Relaxed structures from a DFT study of the surface groups on amorphous SiO2 with 4.1 Si-CH3 per nm²

They can include metastable forms, forms that only their symmetry keeps from distorting, and reference structures, such as a clean host or a free molecule. Many lattices were held, and may come from another functional. Learned potentials proposed many of the starting structures, and made any amorphous part.

A slab (6 C, 24 H, 54 O and 29 Si atoms), relaxed in r2SCAN+rVV10 with the first 34 atoms held:
113
Lattice="12.0482 0 0 -0.1842 12.0409 0 0 0 21" pbc="T T F"
H 6.495 8.504 4.75
H 5.891 4.253 4.939
H 1.397 2.37 4.971
H 11.44 11.547 4.986
O 0.269 11.59 5.368
O 0.771 2.226 5.683
O 8.161 3.645 5.842
H 10.633 4.226 5.962
Si 6.606 3.958 6.186
Si 6.571 8.685 6.199
Si 0.771 0.764 6.404
O 7.192 10.182 6.494
H 2.94 4.14 6.634
Si 9.444 3.98 6.777
O 7.549 7.546 6.842
O 5.076 8.57 6.836
O 5.941 2.668 6.897
O 2.237 0.405 6.96
O 6.488 5.182 7.231
O 9.145 0.083 7.454
O 11.695 0.874 7.534
O 9.067 5.368 7.56
O 3.884 10.753 7.625
O 9.703 2.679 7.701
Si 7.654 6.183 7.718
Si 7.948 10.878 7.75
Si 3.326 0.06 8.097
Si 10.2 1.178 8.051
Si 4.285 9.267 8.062
O 8.806 9.659 8.397
O 2.967 8.441 8.585
O 6.863 11.426 8.851
O 5.329 9.28 9.312
O 2.308 11.819 9.435
Si 2.997 4.306 8.084
O 2.988 5.901 8.225
O 4.469 1.165 8.41
Si 5.355 2.52 8.417
O 4.366 3.747 8.738
O 1.778 3.631 8.92
O 7.33 6.455 9.278
Si 2.85 7.03 9.343
O 6.513 2.623 9.564
O 10.332 1.085 9.652
Si 9.224 9.487 9.954
O 1.421 6.817 10.085
O 10.703 10.051 10.187
O 11.707 3.275 10.329
O 4.148 7.026 10.332
Si 1.279 3.342 10.437
O 9.047 7.975 10.465
Si 7.105 11.454 10.461
O 9.016 3.144 10.568
Si 10.44 2.335 10.681
Si 7.707 7.089 10.713
Si 4.982 8.397 10.666
O 7.924 0.839 10.817
Si 7.572 2.407 10.775
O 8.203 10.354 10.845
Si 2.027 0.322 10.881
O 1.976 1.958 10.965
O 0.338 11.864 11.108
O 6.425 7.96 11.264
O 1.652 4.597 11.435
Si 11.458 10.614 11.498
O 5.882 11.218 11.491
Si 1.168 6.16 11.554
O 3.968 9.247 11.597
O 8.068 5.991 11.82
O 0.338 9.365 11.938
O 2.796 11.667 11.997
O 10.737 1.777 12.156
O 11.715 6.213 12.185
O 7.052 2.726 12.285
O 1.952 7.205 12.547
O 10.414 11.198 12.614
Si 3.384 10.308 12.681
H 10.398 4.321 12.919
H 8.92 3.45 13.042
Si 1.164 8.555 13.072
Si 5.997 11.189 13.153
Si 10.323 0.658 13.254
Si 8.57 5.846 13.375
C 9.478 4.246 13.503
H 7.113 9.074 13.455
H 8.32 10.35 13.463
O 8.762 0.972 13.6
Si 7.349 1.809 13.641
O 2.268 9.586 13.615
O 6.21 0.672 13.674
Si 11.323 6.656 13.747
O 4.568 10.657 13.695
O 9.73 6.962 13.753
C 7.317 10.091 13.795
O 0.06 8.048 14.135
H 6.299 5.425 14.201
H 6.728 7.129 14.338
H 0.366 0.719 14.522
H 9.742 3.966 14.522
C 7.106 6.111 14.467
H -0.045 4.396 14.575
C 11.354 0.83 14.765
H 7.287 10.099 14.889
C -0.084 5.413 14.964
H 11.212 1.807 15.233
C 7.127 2.751 15.203
H 6.11 3.15 15.235
H 0.932 5.711 15.24
H 7.821 3.566 15.384
H 11.099 0.061 15.498
H 7.343 5.977 15.526
H 11.369 5.407 15.881
H 7.217 2.032 16.022

A slab (6 C, 24 H, 54 O and 29 Si atoms), relaxed in rev-vdW-DF2 with the first 34 atoms held:
113
Lattice="12.0482 0 0 -0.1842 12.0409 0 0 0 21" pbc="T T F"
H 6.495 8.504 4.75
H 5.891 4.253 4.939
H 1.397 2.37 4.971
H 11.44 11.547 4.986
O 0.269 11.59 5.368
O 0.771 2.226 5.683
O 8.161 3.645 5.842
H 10.633 4.226 5.962
Si 6.606 3.958 6.186
Si 6.571 8.685 6.199
Si 0.771 0.764 6.404
O 7.192 10.182 6.494
H 2.94 4.14 6.634
Si 9.444 3.98 6.777
O 7.549 7.546 6.842
O 5.076 8.57 6.836
O 5.941 2.668 6.897
O 2.237 0.405 6.96
O 6.488 5.182 7.231
O 9.145 0.083 7.454
O 11.695 0.874 7.534
O 9.067 5.368 7.56
O 3.884 10.753 7.625
O 9.703 2.679 7.701
Si 7.654 6.183 7.718
Si 7.948 10.878 7.75
Si 3.326 0.06 8.097
Si 10.2 1.178 8.051
Si 4.285 9.267 8.062
O 8.806 9.659 8.397
O 2.967 8.441 8.585
O 6.863 11.426 8.851
O 5.329 9.28 9.312
O 2.308 11.819 9.435
Si 2.979 4.304 8.087
O 2.919 5.909 8.219
O 4.474 1.169 8.43
Si 5.356 2.536 8.433
O 4.368 3.779 8.759
O 1.761 3.599 8.922
O 7.319 6.446 9.291
Si 2.829 7.032 9.364
O 6.515 2.647 9.591
O 10.332 1.082 9.668
Si 9.244 9.476 9.959
O 1.4 6.848 10.142
O 10.734 10.053 10.18
O 4.157 6.996 10.335
O 11.708 3.29 10.368
Si 1.291 3.34 10.466
O 9.079 7.951 10.476
Si 7.106 11.445 10.477
O 9.015 3.165 10.611
Si 10.438 2.334 10.714
Si 7.718 7.074 10.735
Si 4.983 8.385 10.676
Si 7.562 2.419 10.821
Si 2.058 0.319 10.907
O 7.922 0.84 10.858
O 8.22 10.344 10.867
O 2.011 1.962 11.008
O 0.36 11.862 11.16
O 6.435 7.963 11.296
O 1.685 4.599 11.468
Si 11.47 10.599 11.526
O 5.882 11.186 11.52
Si 1.17 6.161 11.617
O 3.94 9.22 11.612
O 8.074 5.964 11.85
O 0.338 9.326 11.963
O 2.85 11.679 12.029
O 10.743 1.774 12.201
O 7.035 2.738 12.344
O 11.71 6.193 12.265
O 1.968 7.189 12.634
Si 3.401 10.295 12.72
O 10.411 11.171 12.651
H 10.407 4.307 13.024
H 8.921 3.423 13.132
Si 1.162 8.553 13.14
Si 6.03 11.154 13.196
Si 10.33 0.643 13.305
Si 8.546 5.836 13.432
H 7.144 9.034 13.548
H 8.375 10.305 13.461
C 9.469 4.236 13.595
O 6.191 0.65 13.722
O 8.759 0.958 13.669
Si 7.334 1.802 13.705
O 2.258 9.613 13.675
O 4.604 10.585 13.749
Si 11.31 6.654 13.837
O 9.704 6.971 13.827
C 7.375 10.069 13.841
H 6.247 5.406 14.218
O 0.048 8.066 14.219
H 6.664 7.128 14.358
C 7.05 6.106 14.499
H 0.395 0.682 14.566
H 9.711 3.974 14.634
H -0.049 4.394 14.7
C 11.377 0.802 14.819
H 7.38 10.125 14.943
C 11.947 5.422 15.084
H 11.243 1.787 15.294
C 7.091 2.726 15.289
H 6.074 3.148 15.307
H 0.916 5.733 15.372
H 7.806 3.526 15.502
H 11.117 0.025 15.556
H 7.274 5.976 15.569
H 11.331 5.423 15.998
H 7.151 1.981 16.101

A slab (6 C, 24 H, 54 O and 29 Si atoms), relaxed in PBEsol with the first 34 atoms held:
113
Lattice="12.0482 0 0 -0.1842 12.0409 0 0 0 21" pbc="T T F"
H 6.495 8.504 4.75
H 5.891 4.253 4.939
H 1.397 2.37 4.971
H 11.44 11.547 4.986
O 0.269 11.59 5.368
O 0.771 2.226 5.683
O 8.161 3.645 5.842
H 10.633 4.226 5.962
Si 6.606 3.958 6.186
Si 6.571 8.685 6.199
Si 0.771 0.764 6.404
O 7.192 10.182 6.494
H 2.94 4.14 6.634
Si 9.444 3.98 6.777
O 7.549 7.546 6.842
O 5.076 8.57 6.836
O 5.941 2.668 6.897
O 2.237 0.405 6.96
O 6.488 5.182 7.231
O 9.145 0.083 7.454
O 11.695 0.874 7.534
O 9.067 5.368 7.56
O 3.884 10.753 7.625
O 9.703 2.679 7.701
Si 7.654 6.183 7.718
Si 7.948 10.878 7.75
Si 3.326 0.06 8.097
Si 10.2 1.178 8.051
Si 4.285 9.267 8.062
O 8.806 9.659 8.397
O 2.967 8.441 8.585
O 6.863 11.426 8.851
O 5.329 9.28 9.312
O 2.308 11.819 9.435
Si 2.987 4.302 8.096
O 2.94 5.906 8.223
O 4.471 1.169 8.411
Si 5.357 2.531 8.427
O 4.374 3.771 8.76
O 1.771 3.605 8.931
O 7.329 6.437 9.291
Si 2.838 7.03 9.363
O 6.514 2.623 9.584
O 10.341 1.08 9.662
Si 9.231 9.478 9.96
O 1.408 6.832 10.13
O 10.718 10.044 10.203
O 4.153 7.004 10.34
O 11.71 3.285 10.368
Si 1.29 3.334 10.466
O 9.071 7.952 10.463
Si 7.103 11.442 10.474
O 9.018 3.154 10.594
Si 10.441 2.329 10.707
Si 7.715 7.081 10.73
Si 4.981 8.39 10.67
O 7.936 0.828 10.846
Si 7.572 2.402 10.803
Si 2.041 0.31 10.901
O 8.201 10.332 10.87
O 1.991 1.95 11.004
O 0.35 11.843 11.149
O 6.43 7.96 11.282
O 1.691 4.589 11.463
Si 11.456 10.594 11.542
O 5.874 11.208 11.513
Si 1.189 6.152 11.607
O 3.96 9.227 11.618
O 8.074 5.997 11.865
O 0.312 9.323 11.997
O 2.827 11.666 12.019
O 10.741 1.773 12.192
O 7.043 2.734 12.317
O 11.739 6.173 12.269
O 1.989 7.192 12.605
Si 3.398 10.297 12.712
O 10.404 11.181 12.661
H 10.404 4.318 13.002
H 8.891 3.459 13.077
Si 1.173 8.536 13.133
Si 6.014 11.18 13.184
Si 10.325 0.654 13.302
Si 8.571 5.862 13.434
H 7.132 9.061 13.495
H 8.353 10.35 13.475
C 9.462 4.248 13.569
O 6.193 0.671 13.715
O 8.758 0.972 13.661
Si 7.339 1.816 13.683
O 2.27 9.596 13.665
O 4.586 10.627 13.743
Si 11.342 6.628 13.836
O 9.746 6.976 13.818
C 7.345 10.09 13.827
O 0.096 8.021 14.234
H 6.283 5.479 14.276
H 6.752 7.191 14.418
C 7.112 6.155 14.537
H 0.374 0.683 14.589
H 9.695 3.955 14.603
H 11.916 4.351 14.73
C 11.353 0.821 14.822
H 7.324 10.114 14.93
C 11.937 5.39 15.087
C 7.089 2.77 15.241
H 11.222 1.814 15.282
H 6.053 3.146 15.262
H 0.931 5.649 15.341
H 7.77 3.613 15.406
H 11.07 0.057 15.565
H 7.366 6.01 15.6
H 11.346 5.456 16.016
H 7.198 2.059 16.079
